Relaxed structures: amorphous SiO2/HfO2 with an oxide layer of 75% Gd and 25% Nb

Each slab has the added oxide between SiO2 below and HfO2 above. Learned potentials melted, quenched and relaxed it. DFT then relaxed only its middle, for up to 12 steps.

A slab (Gd6Hf24Nb2O110Si24), relaxed in r2SCAN:
166
Lattice="10.5 0 0 0 10.5 0 0 0 29" pbc="T T F"
O 6.931 1.698 5.001
O 6.355 4.455 5.231
O 7.755 9.486 5.225
O 8.863 3.273 5.35
O 6.727 7.056 5.5
Si 7.271 3.165 5.645
O 9.401 7.14 5.588
Si 6.895 0.259 5.803
O 0.881 2.665 5.838
O 5.298 10.439 5.805
O 4.234 6.1 5.915
Si 8.002 7.991 5.887
Si 5.842 5.8 6.046
O 1.516 6.285 6.054
O 3.029 1.208 6.423
O 3.01 3.944 6.445
Si 10.006 3.238 6.487
Si 2.876 5.554 6.639
Si 10.464 6.344 6.594
Si 2.219 2.569 6.757
O 10.113 4.796 6.933
Si 4.367 0.51 7.008
O 7.133 3.147 7.258
O 7.339 0.576 7.361
O 8.03 8.326 7.471
O 6.109 5.636 7.633
O 9.803 2.257 7.806
O 5.075 1.674 7.911
O 10.271 7.116 8.018
O 4.183 9.731 7.97
Si 6.678 1.872 8.128
O 2.779 5.827 8.238
O 1.797 2.549 8.337
Si 8.895 7.682 8.676
Si 0.374 2.549 9.083
Si 6.429 5.772 9.219
O 7.848 6.584 9.352
Si 3.667 9.403 9.487
Si 3.391 6.429 9.596
O 2.942 7.973 9.555
O 7.032 1.917 9.665
O 5.016 6.386 9.786
O 9.101 8.86 9.766
O 2.546 10.488 9.945
O 0.492 3.875 10.046
O 0.24 1.286 10.06
O 6.642 4.423 10.12
O 4.906 9.37 10.539
O 2.622 5.568 10.717
Si 6.46 2.951 10.774
Si 1.309 0.399 10.906
O 4.847 2.692 11.041
Si 1.372 4.667 11.208
Si 9.322 9.344 11.294
O 0.388 9.698 11.437
O 0.243 5.67 11.835
O 8.318 10.448 11.95
O 7.312 2.548 12.066
O 1.919 1.189 12.172
O 9.161 7.954 12.184
Si 4.792 9.207 12.175
O 2.008 3.679 12.346
Nb 3.78 2.023 12.485
O 3.443 8.352 12.488
O 4.487 0.296 12.597
Si 10.281 6.871 12.803
Si 8.02 1.306 12.917
O 6.044 8.585 12.916
O 1.005 7.783 13.269
O 9.43 1.862 13.397
Si 2.562 7.799 13.75
O 4.794 2.72 13.835
Gd 0.777 2.617 13.941
O 9.35 6.314 13.996
O 6.982 0.984 14.12
Gd 7.77 8.147 14.148
O 2.903 6.329 14.241
O 2.489 1.469 14.726
O 2.702 8.988 14.887
O 8.998 9.56 15.092
Hf 5.832 1.915 15.493
O 0.793 4.059 15.707
O 4.627 0.322 15.927
Nb 2.768 0.07 15.952
Gd 2.874 5.07 16.011
Gd 9.8 5.813 16.118
O 7.732 6.89 16.053
O 7.28 3.141 16.152
O 0.342 7.932 16.248
Si 10.103 9.428 16.216
O 0.701 0.117 16.287
O 4.528 3.433 16.254
Gd 6.192 5.273 16.373
O 4.413 6.583 16.6
O 2.743 1.233 17.808
O 9.276 4.203 17.773
O 2.666 9.037 17.814
O 9.437 9.311 17.765
O 6.034 1.462 17.881
Gd 0.684 2.743 17.908
O 2.07 6.353 17.857
O 6.074 9.062 17.943
O 9.315 1.498 18.019
O 2.627 3.878 18.022
Hf 7.763 2.798 18.239
O 6.003 3.986 18.199
O 6.261 6.568 18.215
O 9.562 6.772 18.187
Hf 4.42 7.883 18.162
Hf 4.293 2.803 18.347
Hf 0.869 7.915 18.309
Hf 7.79 7.96 18.361
Hf 2.572 0.063 19.508
Hf 6.041 0.088 19.47
Hf 9.541 0.203 19.52
Hf 2.423 5.257 19.574
Hf 9.491 5.309 19.608
O 0.789 9.482 19.591
O 0.675 4.216 19.652
Hf 6.017 5.283 19.713
O 4.307 9.493 19.686
O 7.828 9.485 19.706
O 7.803 4.189 19.847
O 0.797 1.447 19.915
O 4.23 4.209 19.882
O 4.191 6.751 19.852
O 4.278 1.497 19.963
O 7.695 1.504 19.979
O 0.83 6.767 20.046
O 7.82 6.784 20.063
O 2.514 0.372 21.663
O 6.017 0.373 21.662
O 9.512 0.367 21.66
O 2.509 5.621 21.66
O 6.015 5.624 21.658
O 9.518 5.617 21.658
O 6.014 2.899 21.849
O 6.014 8.15 21.849
O 2.515 2.898 21.851
O 9.514 2.893 21.854
O 2.515 8.148 21.852
O 9.516 8.144 21.851
Hf 0.765 1.779 22.143
Hf 4.264 1.782 22.143
Hf 7.763 1.78 22.145
Hf 0.764 7.028 22.144
Hf 4.263 7.033 22.141
Hf 7.763 7.031 22.139
Hf 2.514 4.365 23.242
Hf 6.014 4.366 23.239
Hf 9.514 4.364 23.243
Hf 2.515 9.615 23.244
Hf 6.015 9.616 23.243
Hf 9.514 9.613 23.243
O 0.762 0.405 23.615
O 4.265 0.407 23.614
O 7.765 0.407 23.619
O 0.762 5.655 23.619
O 4.263 5.657 23.61
O 7.764 5.658 23.61
O 0.766 3.214 23.669
O 4.265 3.216 23.669
O 7.761 3.217 23.669
O 0.765 8.464 23.671
O 4.265 8.465 23.67
O 7.763 8.465 23.666

A slab (Gd6Hf24Nb2O110Si24), relaxed in r2SCAN:
166
Lattice="10.5 0 0 0 10.5 0 0 0 29" pbc="T T F"
O 0.493 5.216 5.011
O 2.573 7.153 5.199
O 10.473 7.84 5.454
O 10.097 2.412 5.614
Si 1.056 6.641 5.636
O 5.292 7.533 5.718
O 3.752 9.564 5.751
O 7.954 8.522 5.864
Si 0.107 3.94 6.003
O 7.368 5.939 6.078
Si 3.743 7.962 6.051
O 5.491 1.182 6.217
Si 6.806 7.455 6.334
O 10.063 10.273 6.341
Si 9.496 8.738 6.406
O 2.925 1.389 6.49
Si 4.159 0.345 6.643
Si 9.605 1.288 6.722
O 1.523 3.655 6.707
O 8.011 1.134 6.751
O 6.892 3.44 6.871
O 9.396 4.462 6.94
Si 6.64 1.864 7.148
Si 7.82 4.749 7.104
O 1.114 6.364 7.228
Si 2.595 2.684 7.38
O 3.295 7.754 7.615
O 3.906 3.559 7.699
O 6.683 7.696 7.946
O 9.544 8.254 7.967
O 10.08 1.79 8.216
O 5.128 5.672 8.167
O 4.412 10.347 8.179
Si 2.109 6.927 8.36
O 7.615 5.301 8.622
O 6.284 1.548 8.714
O 2.072 2.208 8.816
Si 4.027 4.717 8.82
Si 6.416 6.373 8.83
O 2.713 5.626 9.121
Si 5.342 0.407 9.42
O 1.272 7.817 9.398
Si 10.154 8.065 9.422
Si 0.657 1.722 9.466
O 6.118 9.581 10.033
O 4.494 4.13 10.243
O 9.861 9.401 10.238
O 1.259 0.479 10.29
O 9.506 6.829 10.258
O 5.968 6.932 10.299
O 10.366 2.572 10.625
O 4.596 1.014 10.7
Si 5.48 8.38 10.92
O 3.897 8.632 11.25
Gd 2.806 0.305 11.689
Si 4.258 4.17 11.837
Si 10.166 9.536 11.836
Si 9.271 6.807 11.868
Si 9.998 2.053 12.132
O 9.541 0.472 12.245
O 3.073 3.095 12.17
O 8.052 5.925 12.336
O 4.001 5.684 12.413
O 6.17 8.233 12.414
O 9.198 8.35 12.417
O 1.196 9.195 12.354
O 5.636 3.754 12.607
O 0.198 6.24 12.58
O 8.763 2.842 12.751
Gd 2.632 7.439 12.824
O 0.905 2.025 12.97
Gd 6.857 2.017 13.221
Gd 6.263 5.866 13.405
Si 2.256 2.71 13.554
Si 5.829 8.896 13.883
O 6.363 10.412 13.973
O 3.087 1.387 14.12
O 4.246 8.455 14.15
Si 0.099 6.063 14.212
O 2.074 3.942 14.494
O 10.061 4.6 14.681
O 1.535 6.571 14.748
O 9.384 7.019 14.753
O 6.616 7.822 14.885
O 7.157 4.55 15.061
O 5.778 2.17 15.232
O 8.38 1.973 15.471
Nb 8.775 3.747 15.831
O 4.643 5.591 15.856
O 8.352 9.789 15.917
Hf 3.824 1.24 16.039
Nb 8.513 7.999 16.12
Hf 6.826 0.664 16.307
Gd 2.392 5.062 16.331
O 5.128 10.011 16.316
O 3.642 3.18 16.439
Hf 5.516 3.871 16.457
Gd 4.76 7.748 16.524
O 2.386 0.713 17.23
O 10.001 4.085 17.336
O 7.413 3.798 17.391
O 7.197 7.399 17.402
O 9.927 7.706 17.385
O 5.352 1.64 17.546
O 2.747 7.22 17.682
O 7.45 0.474 18.23
O 2.031 4.167 18.441
O 5.186 4.266 18.532
O 10.46 0.318 18.644
O 5.089 7.569 18.723
Hf 1.972 0.568 19.108
Hf 0.158 3.915 19.21
Hf 5.194 0.633 19.319
Hf 7.124 3.866 19.325
Hf 10.385 7.801 19.3
O 3.646 9.815 19.285
Hf 6.944 7.715 19.36
O 8.87 2.748 19.516
Hf 3.293 7.671 19.497
Hf 8.871 0.611 19.572
O 3.573 1.902 19.636
O 8.73 8.811 19.64
Hf 3.583 3.975 19.66
O 0.276 5.88 19.774
O 1.366 8.992 19.898
O 1.067 2.295 20.018
O 7.026 5.789 19.98
O 6.262 9.476 20.049
O 6.293 2.244 20.06
O 3.229 5.838 20.229
O 4.938 0.555 21.592
O 10.188 0.552 21.588
O 4.938 4.059 21.595
O 10.19 4.053 21.584
O 4.937 7.555 21.595
O 10.187 7.553 21.585
O 2.218 0.552 21.792
O 7.468 0.551 21.779
O 2.219 4.05 21.788
O 7.468 4.051 21.78
O 7.465 7.549 21.786
O 2.218 7.553 21.79
Hf 1.105 2.301 22.074
Hf 6.353 2.301 22.07
Hf 1.106 5.801 22.07
Hf 6.351 5.799 22.078
Hf 1.104 9.301 22.073
Hf 6.353 9.301 22.072
Hf 8.939 0.549 23.17
Hf 3.692 0.551 23.18
Hf 8.941 4.049 23.169
Hf 3.69 4.051 23.181
Hf 8.942 7.548 23.171
Hf 3.69 7.552 23.182
O 4.988 2.305 23.546
O 10.236 2.304 23.544
O 10.237 5.799 23.541
O 10.237 9.298 23.544
O 2.545 2.302 23.605
O 7.795 2.299 23.593
O 2.545 5.802 23.601
O 4.988 5.802 23.556
O 7.795 5.797 23.599
O 2.546 9.302 23.605
O 4.99 9.304 23.551
O 7.796 9.302 23.594

A slab (Gd6Hf24Nb2O110Si24), relaxed in r2SCAN:
166
Lattice="10.5 0 0 0 10.5 0 0 0 29" pbc="T T F"
O 1.396 0.926 5.036
O 4.021 1.155 5.077
O 2.792 8.955 5.082
O 6.609 2.054 5.231
O 0.823 3.657 5.341
Si 2.76 0.124 5.496
O 9.337 1.757 5.483
O 4.261 6.503 5.533
O 4.731 3.863 5.606
Si 0.438 2.083 5.726
Si 5.057 2.26 5.764
O 1.676 6.366 5.93
Si 2.963 7.455 5.913
O 9.622 5.495 6.142
Si 7.914 2.068 6.236
Si 0.707 5.04 6.279
Si 5.08 5.308 6.331
O 6.716 5.609 6.343
O 8.079 3.522 6.94
Si 8.201 5.135 6.912
O 2.84 0.066 7.115
O 0.707 1.94 7.308
O 7.493 1.018 7.427
O 5.08 1.998 7.376
O 3.342 8.028 7.39
O 5.368 9.921 7.69
O 1.086 4.467 7.792
O 4.499 5.243 7.86
Si 3.788 9.513 7.883
Si 6.01 0.874 8.106
O 8.447 5.785 8.37
Si 0.792 3.009 8.511
O 9.236 8.166 9.184
O 9.884 3.148 9.331
Si 4.963 5.171 9.413
O 3.477 9.576 9.447
O 0.094 0.034 9.536
O 6.232 4.107 9.54
O 1.74 2.216 9.578
O 6.101 1.367 9.651
Si 8.795 6.668 9.67
O 5.288 6.679 9.938
Si 10.193 9.058 10.16
O 1.18 8.374 10.288
Si 1.067 0.995 10.436
Si 6.432 2.764 10.424
O 3.849 4.487 10.381
O 10.121 6.089 10.412
Si 2.558 9.143 10.697
O 7.639 6.608 10.802
Si 9.551 2.864 10.884
O 7.962 2.631 10.993
Si 6.186 7.308 11.185
O 2.082 0.101 11.312
O 6.569 8.887 11.306
O 10.493 1.654 11.504
O 9.433 9.174 11.572
O 3.408 8.256 11.691
O 5.447 2.862 11.75
Si 3.978 3.744 11.847
O 10.267 3.981 11.824
Si 0.117 5.608 11.853
O 2.775 2.773 12.172
O 1.671 5.81 12.163
O 5.489 6.88 12.592
Nb 7.84 9.453 12.761
O 4.126 4.849 13.016
Hf 3.161 6.819 12.978
O 9.713 5.977 13.139
O 8.415 0.702 13.177
O 7.592 4.233 13.206
Gd 1.175 2.628 13.543
Gd 6.824 2.048 13.771
O 1.638 8.108 13.848
Si 8.947 4.757 13.932
O 6.174 10.155 13.884
O 8.167 8.166 13.988
Gd 6.061 5.596 14.365
O 9.939 3.64 14.569
O 3.77 9.323 14.732
O 1.568 0.928 14.9
O 3.544 6.427 14.996
Si 5.027 10.347 15.016
O 4.985 1.467 15.105
Nb 1.503 9.472 15.102
O 8.331 5.48 15.26
O 2.27 4.019 15.537
O 7.304 2.968 15.68
O 10.232 9.444 15.723
O 6.06 7.245 15.83
O 4.875 4.388 15.935
Si 3.403 5.069 15.998
Gd 8.572 7.588 16.174
Hf 4.304 7.887 16.393
O 5.193 9.811 16.598
Hf 8.674 3.984 16.812
O 2.25 8.723 16.79
Gd 1.41 2.452 16.937
O 7.71 9.39 16.924
O 9.556 2.014 17.097
Gd 5.602 2.578 17.082
O 3.347 5.911 17.424
Hf 9.179 0.03 17.562
O 0.086 4.437 17.573
O 3.543 1.739 17.747
O 8.155 5.943 17.659
O 0.768 0.453 17.963
O 7.155 0.895 18.191
O 10.065 8.651 18.199
O 7.408 3.598 18.318
O 4.753 7.947 18.355
Hf 6.223 9.449 18.395
Hf 1.396 9.085 18.587
O 1.559 2.85 19.21
O 7.31 8.148 19.323
Hf 0.317 4.533 19.5
Hf 7.414 6.236 19.465
Hf 3.687 6.462 19.49
Hf 3.911 1.396 19.643
O 5.496 2.535 19.612
Hf 0.335 1.407 19.745
Hf 7.552 2.146 19.688
O 2.373 7.865 19.689
O 9.065 0.382 19.771
O 9.493 2.934 19.922
O 5.248 10.416 19.934
O 5.54 5.612 20.003
O 2.063 0.158 20.091
O 2.14 5.238 20.077
O 9.142 5.477 20.152
O 0.336 1.362 21.734
O 3.845 1.362 21.736
O 7.335 1.362 21.737
O 0.34 6.613 21.734
O 3.844 6.611 21.735
O 7.338 6.612 21.735
O 0.34 4.082 21.923
O 3.842 4.081 21.925
O 7.344 4.082 21.927
O 0.336 9.333 21.937
O 3.839 9.332 21.934
O 7.334 9.331 21.936
Hf 2.091 5.196 22.212
Hf 5.592 5.199 22.212
Hf 9.091 5.197 22.213
Hf 2.087 10.444 22.218
Hf 5.587 10.449 22.224
Hf 9.084 10.445 22.221
Hf 0.338 2.609 23.317
Hf 3.84 2.61 23.319
Hf 7.34 2.611 23.321
Hf 0.336 7.856 23.323
Hf 3.838 7.857 23.323
Hf 7.334 7.856 23.325
O 2.088 1.31 23.69
O 5.588 1.314 23.7
O 9.085 1.311 23.693
O 2.089 3.752 23.737
O 5.59 3.756 23.738
O 9.092 3.754 23.743
O 2.087 6.557 23.69
O 5.589 6.559 23.694
O 9.088 6.559 23.692
O 2.087 9 23.746
O 9.084 9.001 23.748
O 5.585 9.003 23.752

A slab (Gd6Hf24Nb2O110Si24), relaxed in r2SCAN:
166
Lattice="10.5 0 0 0 10.5 0 0 0 29" pbc="T T F"
O 1.267 0.123 5.042
O 0.49 7.967 5.146
O 6.557 0.323 5.236
O 2.345 2.781 5.214
O 9.202 10.196 5.283
O 3.813 0.568 5.354
O 9.549 5.747 5.535
O 5.148 8.707 5.643
Si 0.176 9.542 5.614
Si 2.338 1.19 5.671
O 1.743 5.409 5.699
O 7.135 4.186 5.86
O 4.388 4.452 5.927
Si 0.481 6.482 5.932
Si 5.132 10.328 5.899
O 7.004 6.656 5.955
Si 2.765 4.144 6.069
Si 8.097 5.47 6.235
Si 7.849 10.387 6.167
Si 6.256 7.944 6.574
Si 5.749 4.013 6.75
O 7.51 8.94 6.838
O 0.181 9.492 7.228
O 1.971 1.234 7.255
O 5.652 2.505 7.304
O 7.8 0.941 7.429
O 5.297 0.058 7.525
O 0.517 6.892 7.506
O 2.685 3.723 7.639
O 8.501 5.274 7.811
O 5.387 7.601 7.905
Si 6.307 1.23 8.076
O 5.978 4.854 8.141
Si 0.326 8.301 8.296
Si 2.272 2.344 8.384
O 7.827 2.979 8.921
Si 7.529 4.538 8.861
O 1.699 8.39 9.188
O 3.572 2.295 9.321
O 9.579 7.946 9.267
O 0.989 2.506 9.404
Si 5.327 8.014 9.477
O 8.299 10.087 9.621
O 6.127 1.273 9.698
O 6.873 7.773 9.911
Gd 3.953 4.3 10.137
O 3.996 7.179 10.067
Si 8.312 8.566 10.065
O 4.949 9.483 10.052
O 7.717 5.141 10.33
Gd 8.546 1.555 10.386
Si 2.411 7.7 10.503
Si 5.471 0.287 10.84
O 1.841 6.157 10.806
Si 1.002 2.697 11.051
O 0.342 4.139 11.359
O 5.576 4.3 11.404
O 2.542 2.839 11.621
O 4.28 0.875 11.72
O 0.117 1.5 11.662
Si 7.177 4.39 11.7
O 8.573 8.529 11.679
O 6.792 0.087 11.781
O 2.104 8.644 11.751
O 7.881 2.95 11.989
Si 0.938 5.511 12.052
O 10.156 6.391 12.547
Si 7.776 9.585 12.648
Si 3.422 1.864 12.681
O 7.681 5.38 12.878
Gd 0.822 9.921 13.035
O 8.973 10.488 13.234
O 1.911 5.22 13.282
O 4.367 2.8 13.524
O 6.74 8.719 13.548
O 2.322 1.055 13.556
Si 9.065 5.757 13.636
Gd 9.091 2.252 14.028
O 9.875 4.505 14.302
O 8.612 6.822 14.775
Hf 4.403 4.045 15.072
O 1.483 9.546 15.055
O 7.458 1.845 15.219
O 6.287 4.433 15.195
Hf 1.383 5.141 15.275
Nb 7.066 7.894 15.254
O 10.443 1.206 15.442
O 2.343 3.269 15.407
O 0.986 7.048 15.633
Hf 1.899 1.323 15.721
O 3.414 5.69 15.688
O 5.512 7.354 16.128
O 7.74 9.318 16.054
Si 1.278 8.494 16.286
O 3.392 0.331 16.505
Hf 6.931 3.101 16.598
O 4.769 3.116 16.787
O 0.338 4.698 16.909
O 8.959 2.852 17.108
Gd 8.866 0.368 17.235
O 2.63 8.315 17.278
O 0.223 9.132 17.332
Hf 3.979 6.812 17.376
O 6.925 1.52 17.908
O 1.853 1.883 17.881
O 7.514 4.872 17.874
Nb 9.443 4.403 18.107
O 2.867 5.154 18.202
Hf 3.4 10.221 18.348
Hf 3.506 3.173 18.424
O 8.278 8.872 18.603
O 4.921 9.04 18.566
O 5.263 6.475 18.803
O 10.181 6.183 19.016
O 4.339 1.34 19.074
O 9.937 0.478 19.202
O 10.376 3.53 19.5
O 5.111 3.687 19.469
Gd 10.322 8.561 19.477
Hf 6.615 8.649 19.566
Hf 0.868 1.647 19.675
Hf 6.222 1.825 19.706
Hf 6.479 5.185 19.662
Hf 1.381 5.333 19.674
O 2.086 10.473 19.965
O 2.307 3.398 20.127
O 7.031 0.01 20.224
O 7.517 3.411 20.164
O 7.46 6.899 20.223
O 2.077 7.036 20.174
O 0.952 1.708 21.78
O 6.198 1.714 21.786
O 0.943 5.212 21.784
O 6.195 5.208 21.771
O 0.945 8.703 21.786
O 6.198 8.704 21.779
O 3.476 1.707 21.979
O 8.724 1.711 21.974
O 3.469 5.208 21.973
O 8.722 5.211 21.983
O 3.473 8.706 21.974
O 8.723 8.712 21.987
Hf 2.359 3.457 22.264
Hf 7.608 3.461 22.264
Hf 2.355 6.958 22.268
Hf 7.61 6.96 22.264
Hf 2.361 10.457 22.265
Hf 7.611 10.461 22.27
Hf 4.944 1.708 23.369
Hf 10.195 1.71 23.363
Hf 4.946 5.207 23.356
Hf 10.193 5.209 23.372
Hf 4.944 8.705 23.361
Hf 10.196 8.709 23.373
O 0.988 3.461 23.736
O 6.238 3.464 23.736
O 0.987 6.96 23.746
O 6.237 6.954 23.732
O 0.989 10.46 23.736
O 6.237 10.457 23.737
O 3.797 3.459 23.79
O 9.046 3.458 23.793
O 3.797 6.957 23.788
O 9.046 6.961 23.798
O 3.798 10.456 23.792
O 9.049 10.466 23.798

A slab (Gd6Hf24Nb2O110Si24), relaxed in r2SCAN:
166
Lattice="10.5 0 0 0 10.5 0 0 0 30" pbc="T T F"
O 7.506 3.908 5.434
O 5.923 6.235 5.624
O 10.264 2.8 5.711
Si 8.931 3.667 6.22
Si 6.281 4.722 6.195
O 1.143 0.468 6.341
O 2.437 2.69 6.348
O 4.933 3.802 6.267
O 3.517 6.931 6.253
O 5.306 8.948 6.266
O 9.44 5.187 6.53
Si 5.055 7.336 6.489
O 4.754 1.205 6.559
Si 0.943 2.064 6.627
O 1.452 8.335 6.748
Si 3.985 2.627 6.896
O 1.377 5.684 7.072
Si 4.836 10.209 7.224
Si 2.263 7.018 7.256
Si 1.723 9.815 7.326
O 8.547 2.899 7.603
O 6.855 5.044 7.684
O 3.308 9.922 7.651
Si 10.419 5.594 7.751
O 5.298 7.05 8.076
O 0.447 2.175 8.196
O 3.798 2.827 8.501
O 10.167 6.987 8.528
O 5.816 10.239 8.53
Si 6.586 6.3 8.669
O 7.691 7.498 8.734
O 1.031 9.946 8.748
Si 9.658 3 8.781
O 2.628 7.058 8.836
O 10.247 4.505 8.933
Si 9.047 7.421 9.611
Si 4.579 2.635 9.994
O 3.973 8.981 10.039
O 8.883 2.754 10.121
O 6.304 5.71 10.126
Si 5.142 10.101 10.058
Si 2.972 7.775 10.208
O 9.55 8.821 10.181
Si 0.456 9.615 10.215
O 6.211 2.769 10.26
O 4.405 1.041 10.384
O 8.751 6.399 10.845
O 3.832 3.791 10.9
O 1.586 8.496 10.879
O 0.093 0.444 11.023
Si 7.614 2.837 11.131
O 3.506 6.616 11.237
O 6.15 9.477 11.157
Si 7.3 5.858 11.411
O 7.556 4.313 11.907
Si 3.382 5.029 11.866
O 8.093 1.554 12.026
Si 9.695 1.072 12.3
O 1.828 5.135 12.277
O 6.618 7.029 12.297
Si 6.083 8.579 12.565
O 10.49 2.4 12.702
Gd 1.947 7.566 13.132
O 4.303 4.943 13.223
O 4.572 8.687 13.201
O 9.757 10.414 13.405
O 7.186 9.281 13.505
Gd 0.608 4.035 13.773
O 2.046 9.371 14.331
O 0.242 7.455 14.428
Si 4.246 5.583 14.752
O 2.765 6.279 14.806
O 7.202 1.197 14.868
O 9.193 3.867 14.918
O 5.421 6.69 14.938
Si 7.202 10.089 14.919
O 2.107 3.098 15.032
Hf 10.459 9.374 14.997
Hf 4.013 9.409 15.119
O 5.899 9.569 15.717
O 3.564 0.733 15.838
O 0.315 0.997 15.809
O 8.533 9.731 15.834
O 8.173 6.355 15.898
Gd 8.718 1.9 16.133
O 4.571 4.738 16.132
Si 8.952 4.957 16.116
Nb 2.019 1.704 16.218
Hf 6.31 6.067 16.613
Gd 1.543 6.904 16.614
O 10.485 5.048 16.729
O 3.554 8.394 16.688
O 0.6 8.886 16.787
O 7.679 4.149 16.875
O 1.987 2.711 17.863
O 5.97 7.509 17.934
O 9.368 0.074 18.43
O 9.151 2.686 18.363
Gd 4.02 3.933 18.418
O 2.082 5.318 18.381
Gd 7.508 9.172 18.352
O 2.219 0.004 18.46
O 6.018 2.563 18.463
O 5.94 5.128 18.489
O 9.356 7.881 18.465
O 5.496 10.299 18.519
O 2.062 7.91 18.609
Hf 3.821 9.157 18.596
Hf 0.398 4.079 18.743
Hf 0.398 9.15 18.826
O 9.12 5.121 18.866
Nb 7.493 3.808 19
O 3.89 2.352 19.933
Hf 5.684 1.165 19.982
Hf 9.269 1.274 20.013
O 0.557 2.48 20.03
Hf 5.765 6.565 19.991
O 4.097 7.717 19.983
Hf 2.232 1.26 20.054
Hf 2.24 6.534 20.071
Hf 9.2 6.715 20.093
O 7.408 7.692 20.174
O 7.479 0.003 20.371
O 7.587 2.498 20.4
O 3.963 5.211 20.394
O 0.452 7.722 20.406
O 7.327 5.12 20.531
O 0.58 5.161 20.459
O 3.897 10.393 20.5
O 0.458 10.459 20.5
O 2.217 1.07 22.142
O 5.718 1.074 22.142
O 9.218 1.069 22.143
O 2.216 6.317 22.126
O 5.714 6.321 22.125
O 9.22 6.318 22.129
O 2.217 3.788 22.326
O 5.719 3.793 22.329
O 9.221 3.788 22.324
O 2.216 9.043 22.333
O 5.718 9.046 22.336
O 9.216 9.042 22.333
Hf 0.469 4.905 22.608
Hf 3.967 4.904 22.607
Hf 7.471 4.904 22.605
Hf 0.467 10.157 22.625
Hf 3.967 10.157 22.624
Hf 7.468 10.158 22.626
Hf 2.218 2.32 23.724
Hf 5.719 2.322 23.724
Hf 9.22 2.322 23.723
Hf 2.216 7.563 23.715
Hf 5.717 7.564 23.715
Hf 9.217 7.566 23.716
O 0.471 1.023 24.101
O 3.969 1.022 24.099
O 7.469 1.025 24.101
O 0.468 3.467 24.142
O 3.967 3.465 24.14
O 7.471 3.467 24.139
O 0.47 6.268 24.084
O 3.966 6.267 24.083
O 7.466 6.27 24.079
O 0.465 8.71 24.146
O 3.965 8.708 24.144
O 7.468 8.71 24.148
